Relaxed point defects in Sc2Os (I4/mcm)

Each is one defect in a periodic cell, named by the atoms that it adds and removes. Nearby atoms may have rearranged, and its site needn't be the most stable one. Unless it was free, the lattice is the bulk crystal's, which may come from another functional.

One interstitial He atom (HeOs16Sc32), relaxed in r2SCAN with the lattice free:
49
Lattice="6.3737 -6.3737 5.9418 6.3731 6.3731 5.9418 -6.3731 -6.3731 5.9418" pbc="T T T"
Sc -1.178 -2.042 2.933
Sc 1.94 -1.251 3.019
Os 3.191 -3.195 4.413
Sc -4.371 -5.187 5.833
Sc 2.04 -5.219 5.906
Sc -1.171 -4.362 5.921
Sc 5.216 -4.336 5.895
Sc 1.142 -2.049 5.944
Sc 4.339 -1.15 5.882
Sc 2.041 1.148 5.882
Sc 5.238 2.047 5.944
Os 0.021 -6.378 7.38
Os 6.359 -6.37 7.38
Os 3.189 -3.178 7.379
Os 0.012 -0.001 7.379
Os 6.367 0 7.379
Os 3.19 3.177 7.379
He -3.183 -6.374 8.134
Sc 5.22 -2.032 8.841
Sc -1.137 -8.421 8.86
Sc 2.033 -7.531 8.86
Sc 4.347 -5.218 8.86
Sc 1.185 -4.333 8.875
Sc 7.517 -4.328 8.86
Sc -1.143 -2.006 8.875
Sc 2.036 -1.155 8.88
Sc 8.407 -1.158 8.86
Sc 4.343 1.153 8.88
Sc 7.522 2.004 8.875
Sc -1.933 -5.124 8.961
Os 3.183 -9.555 10.355
Os 0.011 -6.375 10.355
Os 6.369 -6.374 10.355
Os 3.198 -3.194 10.355
Os 9.562 -3.18 10.355
Os 6.383 -0.009 10.355
Sc 1.152 -8.4 11.837
Sc 4.346 -7.524 11.847
Sc 2.034 -5.224 11.847
Sc 5.229 -4.349 11.837
Sc 7.538 -2.04 11.837
Sc 4.377 -1.188 11.775
Sc 10.713 -1.157 11.847
Sc 1.178 -2.013 11.863
Os 3.186 -9.544 13.322
Os 3.194 -3.205 13.322
Sc 4.347 -5.218 14.802
Sc 7.533 -4.344 14.783
Os 6.371 -6.367 16.297
